Relaxed structures from a DFT study of Si on Ga's site at the threading mixed (a+c) dislocation in GaN (P63mc)

They can include metastable forms and reference structures, such as a clean host or a free molecule. Learned potentials proposed many of the starting structures, and made any amorphous part.

The defect in the dipole's cell (Ga335N336Si, charge +1), relaxed in r2SCAN:
672
Lattice="19.2073 -19.3712 2.4399 18.9034 19.3712 -3.2153 0 0 10.3674" pbc="T T T"
N 16.956 11.992 -1.866
N 21.71 9.216 -1.778
N 20.169 11.985 -1.76
N 23.336 11.997 -1.797
N 15.481 14.841 -1.808
N 18.727 14.768 -1.66
N 21.919 14.764 -1.639
Ga 28.037 7.461 -1.507
Ga 13.684 10.147 -1.548
Ga 26.447 10.171 -1.375
N 20.622 17.536 -1.434
N 17.445 17.571 -1.446
Ga 16.895 10.113 -1.275
Ga 15.345 12.941 -1.313
Ga 24.91 7.429 -1.202
Ga 20.114 10.133 -1.15
Ga 23.297 10.162 -1.182
Ga 24.936 12.92 -1.189
Ga 26.619 4.719 -1.125
Ga 18.547 7.347 -1.142
Ga 21.755 7.391 -1.087
Ga 18.575 12.897 -1.129
Ga 21.774 12.908 -1.092
Ga 17.159 15.696 -1
Ga 20.336 4.612 -0.914
Ga 23.507 4.654 -0.939
Ga 20.359 15.671 -0.94
Ga 28.591 2.075 -0.775
Ga 25.45 1.93 -0.693
Ga 19.079 18.448 -0.714
Ga 35.322 0.962 -0.622
Ga 32.169 1.254 -0.59
Ga 19.147 1.82 -0.624
Ga 22.304 1.866 -0.633
Si 30.326 -0.546 -0.533
Ga 27.372 -0.762 -0.371
N 32.594 4.815 -0.38
Ga 24.238 -0.886 -0.328
N 7.075 4.639 -0.28
Ga 12.852 0.536 -0.128
Ga 34.166 3.776 -0.106
N 10.35 4.572 -0.112
N 8.86 7.393 -0.061
Ga 26.239 -3.618 0.027
Ga 9.88 0.84 0.028
Ga 3.56 0.918 0.049
Ga 6.727 0.911 0.037
N 31.363 -4.432 0.134
N 10.524 10.202 0.104
N 12.118 7.319 0.221
Ga 16.799 -3.799 0.315
Ga 29.575 -3.709 0.349
Ga 5.439 3.694 0.263
Ga 8.651 3.661 0.33
N 29.536 4.836 0.265
Ga 28.029 -6.391 0.369
N 13.715 4.403 0.401
N 27.971 7.488 0.433
N 13.724 10.171 0.424
Ga 7.208 6.466 0.455
Ga 11.925 3.571 0.556
Ga 10.426 6.408 0.641
N 15.33 7.277 0.591
N 26.401 10.192 0.57
Ga 31.299 -6.336 0.741
N 12.205 -4.768 0.722
Ga 31.197 4.21 0.686
N 24.888 7.424 0.743
N 16.916 10.12 0.69
N 15.375 12.964 0.653
Ga 15.401 -6.584 0.831
N 26.591 4.7 0.816
N 18.566 7.328 0.822
N 20.113 10.135 0.807
N 23.275 10.171 0.768
N 18.571 12.916 0.831
N 24.891 12.951 0.759
N 10.643 -7.432 0.88
N 17.134 4.5 0.927
Ga 29.596 6.644 0.887
N 21.759 7.376 0.867
Ga 12.082 9.196 0.87
N 21.747 12.93 0.861
N 33.484 -1.644 1.005
N 20.367 4.579 1.047
N 23.526 4.624 1.013
Ga 13.673 6.281 1.017
N 17.129 15.725 0.961
N 20.319 15.704 1.016
Ga 28.013 9.293 1.06
Ga 13.7 12.042 1.079
N 7.549 -7.382 1.231
Ga 13.849 -4.058 1.182
N 30.376 -0.774 1.169
N 28.709 2.038 1.176
Ga 15.279 9.165 1.19
N 19.031 18.491 1.241
Ga 12.277 -6.578 1.331
N 9.224 -4.662 1.262
Ga 33.148 -3.531 1.266
N 35.347 1.023 1.336
N 32.212 1.355 1.344
N 19.179 1.776 1.336
N 22.349 1.832 1.325
N 25.524 1.88 1.266
Ga 26.495 6.546 1.315
Ga 24.874 9.257 1.339
N 16.019 1.63 1.352
Ga 28.183 3.86 1.408
Ga 16.954 6.394 1.404
Ga 18.511 9.196 1.403
Ga 16.936 11.975 1.351
Ga 23.337 11.996 1.437
Ga 15.454 14.79 1.405
Ga 10.691 -9.231 1.497
N 6.156 -4.604 1.49
Ga 20.19 6.449 1.547
Ga 23.368 6.483 1.518
Ga 21.715 9.227 1.453
Ga 20.157 11.977 1.467
N 11.201 -1.983 1.56
N 24.268 -0.924 1.626
N 27.413 -0.846 1.582
Ga 15.614 3.501 1.59
Ga 18.703 14.742 1.562
Ga 21.9 14.748 1.59
N 8.054 -1.848 1.679
N 14.768 -1.369 1.702
N 17.915 -1.062 1.722
N 21.099 -0.968 1.661
Ga 35.14 -0.864 1.749
Ga 18.815 3.648 1.744
Ga 25.135 3.737 1.683
Ga 9.162 -6.499 1.775
Ga 10.83 -3.82 1.845
N 4.889 -1.83 1.755
N 12.836 0.568 1.802
Ga 22 3.697 1.767
N 34.133 3.853 1.828
Ga 17.422 17.529 1.783
Ga 20.596 17.511 1.794
N 23.049 -3.711 1.945
Ga 32.081 -0.561 1.853
N 19.885 -3.752 2.02
N 26.268 -3.67 1.987
N 3.587 0.942 2.004
N 6.753 0.94 1.991
N 9.896 0.882 1.98
Ga 23.988 0.952 2.04
Ga 27.197 1.044 1.981
N 23.063 -14.726 2.124
Ga 7.764 -3.706 2.129
Ga 17.679 0.825 2.103
Ga 20.818 0.908 2.076
Ga 30.473 1.861 2.122
Ga 33.858 2 2.144
N 19.892 -14.724 2.193
N 21.63 -6.487 2.19
N 24.825 -6.455 2.175
Ga 4.627 -3.69 2.249
Ga 14.658 0.573 2.248
N 5.464 3.719 2.22
N 21.628 -11.981 2.271
N 24.826 -11.969 2.253
N 23.271 -9.223 2.263
N 26.488 -9.199 2.323
N 28.061 -6.405 2.332
N 16.778 -3.884 2.253
N 29.547 -3.609 2.251
Ga 29.079 -1.68 2.281
N 8.682 3.698 2.293
N 16.773 -14.665 2.391
N 18.472 -11.971 2.433
N 20.095 -9.247 2.36
N 18.479 -6.537 2.372
Ga 19.567 -1.885 2.438
Ga 22.734 -1.838 2.38
Ga 25.906 -1.783 2.364
Ga 12.88 -1.4 2.403
Ga 9.704 -1.003 2.382
Ga 6.517 -0.93 2.447
N 7.23 6.487 2.415
Ga 19.597 -18.455 2.525
Ga 16.398 -2.037 2.53
Ga 3.342 -0.924 2.486
N 11.959 3.595 2.515
N 31.043 3.786 2.495
N 16.941 -9.252 2.618
N 10.462 6.428 2.608
Ga 21.471 -15.686 2.725
N 15.344 -11.924 2.75
N 31.347 -6.309 2.714
Ga 21.502 -4.621 2.689
Ga 24.682 -4.578 2.668
Ga 11.564 1.697 2.712
Ga 2.041 1.845 2.732
Ga 5.209 1.849 2.709
Ga 8.383 1.816 2.723
Ga 18.334 -15.681 2.842
Ga 23.243 -7.369 2.846
N 15.344 -6.558 2.77
Ga 27.926 -4.511 2.822
N 29.543 6.551 2.826
N 12.116 9.194 2.842
Ga 20.062 -12.92 2.943
Ga 23.221 -12.909 2.854
Ga 21.698 -10.153 2.939
Ga 24.874 -10.127 2.914
Ga 26.443 -7.332 2.906
Ga 18.396 -4.682 2.857
Ga 7.097 4.612 2.942
Ga 32.685 4.674 2.888
Ga 28.084 -10.119 3.04
N 13.79 -9.234 3.01
Ga 20.093 -7.409 2.951
N 13.731 -3.78 3.001
N 13.734 6.294 2.995
N 27.968 9.252 3
Ga 18.554 -10.162 3.118
Ga 29.68 -7.284 3.148
Ga 10.357 4.528 3.1
N 13.718 12.06 3.051
Ga 16.94 -12.886 3.179
N 12.208 -11.885 3.205
Ga 16.973 -7.435 3.234
N 33.113 -3.537 3.211
Ga 8.849 7.376 3.156
N 15.308 9.167 3.162
N 12.215 -6.524 3.27
Ga 15.322 -4.718 3.327
N 26.447 6.494 3.259
N 24.85 9.237 3.285
Ga 10.489 10.187 3.315
N 16.953 11.992 3.318
Ga 15.42 -10.13 3.447
N 10.636 -9.2 3.438
Ga 31.357 -4.441 3.363
N 28.099 3.754 3.353
N 16.979 6.375 3.37
Ga 12.079 7.292 3.431
N 18.524 9.193 3.364
N 21.709 9.216 3.406
N 20.168 11.985 3.425
N 23.335 11.998 3.387
N 15.474 14.839 3.375
N 15.541 3.516 3.525
Ga 29.675 4.779 3.538
N 20.18 6.425 3.504
N 23.337 6.451 3.469
N 18.723 14.768 3.525
N 21.917 14.764 3.545
Ga 13.848 -12.766 3.598
N 25.071 3.686 3.629
Ga 13.757 4.413 3.639
Ga 13.678 10.155 3.634
Ga 13.842 -7.436 3.668
N 9.103 -6.459 3.718
N 35.092 -0.821 3.701
N 18.771 3.617 3.702
N 21.949 3.654 3.721
Ga 28.033 7.465 3.679
N 17.438 17.569 3.743
N 10.735 -3.738 3.78
N 32.063 -0.567 3.781
Ga 15.296 7.283 3.802
Ga 26.446 10.172 3.81
N 20.619 17.536 3.751
Ga 12.267 -10.09 3.868
N 27.092 0.988 3.934
Ga 16.893 10.114 3.908
Ga 15.34 12.94 3.868
Ga 12.352 -4.722 3.968
N 20.759 0.858 4.03
N 23.913 0.896 3.995
N 30.309 1.398 3.977
Ga 18.547 7.348 4.042
Ga 24.907 7.432 3.982
Ga 20.113 10.133 4.034
Ga 23.296 10.163 4.002
Ga 24.935 12.921 3.995
Ga 10.708 -7.407 4.124
N 7.697 -3.657 4.075
N 17.627 0.785 4.053
N 33.833 2.083 4.093
Ga 17.085 4.551 4.14
Ga 26.611 4.726 4.063
Ga 21.754 7.391 4.097
Ga 18.573 12.897 4.055
Ga 21.772 12.909 4.092
N 4.574 -3.651 4.201
N 28.969 -1.73 4.238
Ga 33.443 -1.736 4.202
N 14.62 0.546 4.181
Ga 23.506 4.652 4.245
Ga 17.151 15.693 4.184
Ga 20.356 15.671 4.244
N 22.674 -1.892 4.335
N 25.836 -1.845 4.317
N 12.826 -1.328 4.339
N 9.644 -0.952 4.341
Ga 20.335 4.612 4.27
N 19.512 -1.941 4.393
N 3.288 -0.883 4.44
N 6.457 -0.884 4.403
Ga 28.582 2.095 4.406
N 19.622 -18.423 4.48
Ga 7.572 -7.377 4.472
Ga 9.253 -4.686 4.505
N 16.394 -2.115 4.482
Ga 22.305 1.865 4.549
Ga 25.456 1.92 4.483
Ga 19.074 18.448 4.47
N 21.451 -4.663 4.642
N 24.653 -4.615 4.628
Ga 30.302 -0.499 4.64
Ga 35.34 0.966 4.562
Ga 32.222 1.231 4.608
Ga 15.992 1.707 4.574
Ga 19.146 1.82 4.559
N 21.488 -15.662 4.678
Ga 6.149 -4.618 4.726
N 11.5 1.78 4.671
N 1.989 1.887 4.686
N 5.162 1.89 4.664
N 8.342 1.864 4.68
N 18.335 -15.646 4.791
N 23.23 -12.891 4.808
N 23.224 -7.385 4.801
N 18.319 -4.742 4.802
N 27.924 -4.545 4.781
Ga 11.149 -2.07 4.793
Ga 27.357 -0.798 4.81
N 32.551 4.762 4.818
N 20.051 -12.904 4.893
N 21.683 -10.151 4.89
N 24.881 -10.122 4.872
N 20.048 -7.43 4.898
N 26.452 -7.341 4.87
Ga 8.023 -1.881 4.905
Ga 14.738 -1.286 4.939
Ga 17.889 -1 4.943
Ga 21.065 -0.929 4.887
Ga 24.225 -0.888 4.856
N 7.075 4.64 4.904
N 28.108 -10.114 5.006
Ga 4.862 -1.853 4.984
N 16.903 -12.867 5.122
N 18.516 -10.164 5.063
N 29.714 -7.292 5.121
Ga 12.852 0.537 5.055
Ga 34.169 3.779 5.082
N 10.351 4.573 5.071
N 8.86 7.395 5.123
Ga 18.093 -17.51 5.247
N 16.902 -7.472 5.177
Ga 23.016 -3.678 5.171
Ga 26.217 -3.626 5.21
Ga 9.881 0.84 5.212
Ga 3.564 0.918 5.233
Ga 6.729 0.912 5.22
N 15.205 -4.811 5.265
N 31.315 -4.401 5.313
Ga 19.867 -3.712 5.253
N 10.524 10.207 5.287
Ga 19.951 -14.757 5.428
Ga 23.103 -14.752 5.353
N 15.355 -10.165 5.389
Ga 21.627 -6.462 5.422
Ga 24.804 -6.43 5.401
Ga 29.499 -3.57 5.432
Ga 5.44 3.694 5.446
N 12.118 7.321 5.405
N 13.753 -12.861 5.54
Ga 21.659 -11.991 5.504
Ga 24.837 -11.978 5.479
Ga 23.277 -9.215 5.492
Ga 26.474 -9.194 5.546
Ga 16.797 -3.8 5.499
Ga 8.651 3.662 5.514
N 29.56 4.799 5.473
Ga 16.856 -14.711 5.631
Ga 20.12 -9.239 5.596
N 13.767 -7.477 5.608
Ga 18.498 -6.511 5.613
Ga 28.024 -6.382 5.555
N 13.715 4.404 5.585
Ga 7.208 6.467 5.638
N 27.979 7.474 5.618
N 13.722 10.174 5.607
Ga 18.524 -11.988 5.672
Ga 11.925 3.571 5.74
N 12.203 -10.133 5.808
Ga 10.426 6.409 5.824
N 15.329 7.278 5.775
N 26.404 10.187 5.754
N 15.374 12.966 5.836
Ga 16.985 -9.267 5.861
Ga 31.277 -6.304 5.914
N 12.205 -4.767 5.906
Ga 31.182 4.061 5.927
N 24.891 7.421 5.928
N 16.916 10.121 5.874
N 24.892 12.949 5.943
Ga 15.399 -11.975 5.998
Ga 15.4 -6.584 6.015
N 26.596 4.693 6.006
N 18.565 7.329 6.005
N 20.113 10.136 5.991
N 23.276 10.17 5.952
N 18.569 12.918 6.015
N 21.747 12.931 6.045
N 10.643 -7.431 6.064
N 17.132 4.5 6.111
Ga 29.605 6.618 6.072
N 21.758 7.377 6.051
Ga 12.082 9.198 6.053
N 17.125 15.727 6.145
N 33.456 -1.662 6.177
N 20.365 4.58 6.23
N 23.522 4.626 6.195
Ga 13.673 6.282 6.201
Ga 28.016 9.283 6.242
N 20.317 15.705 6.2
Ga 13.845 -9.263 6.255
Ga 13.701 12.043 6.258
Ga 12.273 -11.921 6.448
N 7.548 -7.381 6.415
N 9.223 -4.662 6.445
Ga 13.848 -4.058 6.367
Ga 33.117 -3.551 6.419
N 25.494 1.883 6.441
N 28.646 2.009 6.353
Ga 15.279 9.166 6.373
N 19.017 18.491 6.424
Ga 12.277 -6.578 6.515
N 35.35 1.021 6.521
N 16.017 1.63 6.536
N 19.175 1.776 6.519
N 22.338 1.833 6.507
Ga 26.499 6.54 6.5
Ga 24.876 9.255 6.522
Ga 16.936 11.977 6.535
N 30.292 -0.523 6.556
N 32.238 1.305 6.551
Ga 28.187 3.837 6.604
Ga 16.953 6.395 6.587
Ga 18.51 9.197 6.587
Ga 21.714 9.228 6.636
Ga 23.337 11.996 6.621
Ga 15.452 14.792 6.587
Ga 10.691 -9.231 6.682
N 6.155 -4.603 6.674
N 11.2 -1.983 6.743
Ga 20.189 6.45 6.731
Ga 23.368 6.484 6.702
Ga 20.156 11.978 6.65
Ga 18.701 14.745 6.746
N 21.091 -0.968 6.845
N 24.25 -0.923 6.812
N 27.357 -0.833 6.755
Ga 15.613 3.502 6.774
Ga 21.899 14.749 6.774
N 4.888 -1.83 6.939
N 8.054 -1.847 6.863
N 14.766 -1.371 6.886
N 17.911 -1.063 6.906
Ga 35.124 -0.865 6.922
Ga 18.814 3.648 6.927
Ga 25.129 3.74 6.864
Ga 9.162 -6.498 6.959
Ga 10.83 -3.82 7.029
N 12.836 0.568 6.985
Ga 21.996 3.698 6.951
N 34.136 3.854 7.015
Ga 17.402 17.534 6.963
Ga 20.588 17.513 6.977
N 23.043 -3.712 7.129
Ga 32.085 -0.619 7.067
N 18.037 -17.46 7.2
N 19.882 -3.754 7.204
N 26.252 -3.667 7.172
N 3.587 0.942 7.188
N 6.753 0.94 7.175
N 9.896 0.882 7.164
Ga 23.969 0.952 7.225
Ga 27.137 1.044 7.166
Ga 30.338 1.429 7.208
N 23.064 -14.725 7.308
Ga 7.763 -3.706 7.313
Ga 17.676 0.825 7.287
Ga 20.811 0.908 7.26
Ga 33.851 2.001 7.327
N 19.893 -14.723 7.377
N 24.826 -11.967 7.438
N 23.271 -9.223 7.447
N 21.628 -6.488 7.374
N 24.823 -6.455 7.359
N 16.776 -3.886 7.437
Ga 4.626 -3.69 7.433
N 29.502 -3.519 7.371
Ga 14.657 0.573 7.432
N 5.465 3.719 7.404
N 21.627 -11.98 7.455
N 20.093 -9.248 7.544
N 26.49 -9.193 7.508
N 28.064 -6.386 7.521
Ga 25.884 -1.785 7.548
Ga 29.025 -1.621 7.464
N 8.682 3.698 7.477
N 16.773 -14.661 7.574
N 18.47 -11.971 7.617
N 18.477 -6.541 7.556
Ga 19.562 -1.887 7.622
Ga 22.723 -1.841 7.565
Ga 12.879 -1.399 7.587
Ga 9.703 -1.003 7.565
Ga 6.516 -0.93 7.631
N 7.23 6.488 7.599
Ga 19.605 -18.455 7.709
Ga 16.396 -2.038 7.715
Ga 3.34 -0.924 7.67
N 11.959 3.594 7.698
N 16.936 -9.26 7.803
N 31.064 3.725 7.751
N 10.462 6.428 7.791
Ga 21.472 -15.685 7.908
N 15.328 -11.943 7.938
N 31.343 -6.295 7.893
Ga 21.5 -4.623 7.873
Ga 24.678 -4.58 7.853
Ga 11.563 1.697 7.896
Ga 2.041 1.845 7.916
Ga 5.208 1.849 7.893
Ga 8.383 1.816 7.907
Ga 18.334 -15.679 8.026
Ga 23.222 -12.908 8.037
Ga 23.242 -7.369 8.029
N 15.342 -6.561 7.954
Ga 18.394 -4.685 8.041
Ga 27.944 -4.479 7.981
N 29.546 6.547 8.008
N 12.119 9.192 8.026
Ga 20.061 -12.919 8.127
Ga 21.698 -10.153 8.123
Ga 24.876 -10.125 8.097
Ga 20.092 -7.41 8.134
Ga 26.447 -7.323 8.087
Ga 7.097 4.612 8.125
Ga 32.673 4.685 8.056
Ga 28.084 -10.116 8.223
N 13.787 -9.239 8.194
N 13.73 -3.782 8.186
N 13.735 6.293 8.179
N 27.969 9.25 8.183
N 13.732 12.048 8.232
Ga 18.553 -10.163 8.302
Ga 29.68 -7.278 8.329
Ga 10.357 4.528 8.284
Ga 8.849 7.375 8.339
N 15.311 9.163 8.345
Ga 16.937 -12.886 8.365
N 12.202 -11.894 8.386
Ga 16.97 -7.44 8.417
N 33.114 -3.534 8.382
N 26.451 6.488 8.443
N 12.215 -6.526 8.454
Ga 15.321 -4.721 8.511
Ga 31.379 -4.44 8.549
N 28.107 3.732 8.545
N 18.525 9.193 8.548
N 24.851 9.235 8.469
Ga 10.491 10.183 8.5
Ga 15.412 -10.143 8.63
N 10.636 -9.205 8.623
N 16.981 6.374 8.553
Ga 12.08 7.29 8.614
N 15.542 3.516 8.709
Ga 29.689 4.76 8.692
N 20.181 6.425 8.688
N 23.337 6.451 8.652
Ga 13.824 -12.806 8.779
N 25.07 3.689 8.811
Ga 13.757 4.412 8.823
Ga 13.841 -7.441 8.852
N 9.103 -6.461 8.902
N 35.05 -0.822 8.877
N 18.772 3.617 8.886
N 21.95 3.655 8.905
N 10.735 -3.739 8.964
Ga 15.297 7.281 8.986
Ga 12.266 -10.1 9.053
N 31.946 -0.653 9.056
N 27.073 1.007 9.126
Ga 12.351 -4.724 9.151
N 17.628 0.785 9.237
N 20.76 0.858 9.214
N 23.913 0.899 9.182
N 30.244 1.182 9.183
Ga 10.708 -7.41 9.308
N 7.697 -3.658 9.258
N 33.803 2.068 9.277
Ga 17.086 4.55 9.324
N 4.574 -3.651 9.385
Ga 33.424 -1.756 9.419
N 29.03 -1.534 9.373
N 14.621 0.546 9.365
N 22.685 -1.89 9.52
N 25.868 -1.836 9.507
N 12.826 -1.328 9.523
N 9.644 -0.952 9.525
N 19.517 -1.94 9.577
N 3.284 -0.883 9.624
N 6.456 -0.884 9.587
N 19.622 -18.423 9.665
Ga 7.574 -7.38 9.655
Ga 9.253 -4.687 9.689
N 16.396 -2.115 9.666
N 21.458 -4.661 9.826
N 24.67 -4.609 9.814
Ga 15.992 1.706 9.758
N 5.16 1.889 9.848
N 21.488 -15.662 9.862
Ga 6.149 -4.619 9.91
N 11.5 1.78 9.854
N 1.984 1.885 9.87
N 8.341 1.864 9.863
N 18.336 -15.647 9.975
N 23.23 -12.891 9.992
N 23.228 -7.382 9.985
N 18.322 -4.74 9.986
N 27.969 -4.521 9.964
Ga 11.149 -2.07 9.976
N 20.053 -12.903 10.076
N 21.685 -10.15 10.074
N 24.883 -10.12 10.055
N 20.051 -7.429 10.082
N 26.457 -7.336 10.052
Ga 8.022 -1.881 10.089
Ga 14.739 -1.286 10.123
Ga 17.892 -1 10.127
Ga 21.071 -0.929 10.071
N 18.518 -10.163 10.247
N 28.11 -10.114 10.189
Ga 4.859 -1.853 10.167
N 16.906 -12.867 10.306
N 29.723 -7.294 10.305
Ga 18.091 -17.511 10.43
N 16.904 -7.47 10.36
N 15.207 -4.811 10.449
Ga 19.871 -3.712 10.436
Ga 23.025 -3.676 10.355
Ga 23.103 -14.752 10.536
Ga 19.951 -14.757 10.611
N 15.357 -10.161 10.571
Ga 21.629 -6.461 10.606
Ga 24.808 -6.426 10.586
N 13.758 -12.849 10.718
Ga 21.66 -11.99 10.688
Ga 24.838 -11.978 10.663
Ga 23.278 -9.213 10.676
Ga 26.476 -9.193 10.729
Ga 16.857 -14.71 10.815
Ga 20.122 -9.238 10.78
N 13.768 -7.476 10.792
Ga 18.5 -6.509 10.796
Ga 18.526 -11.987 10.856
N 12.204 -10.133 10.993
Ga 16.986 -9.265 11.043
Ga 15.4 -11.971 11.175
Ga 13.846 -9.263 11.437
Ga 12.273 -11.924 11.629
N 18.023 -17.464 12.384
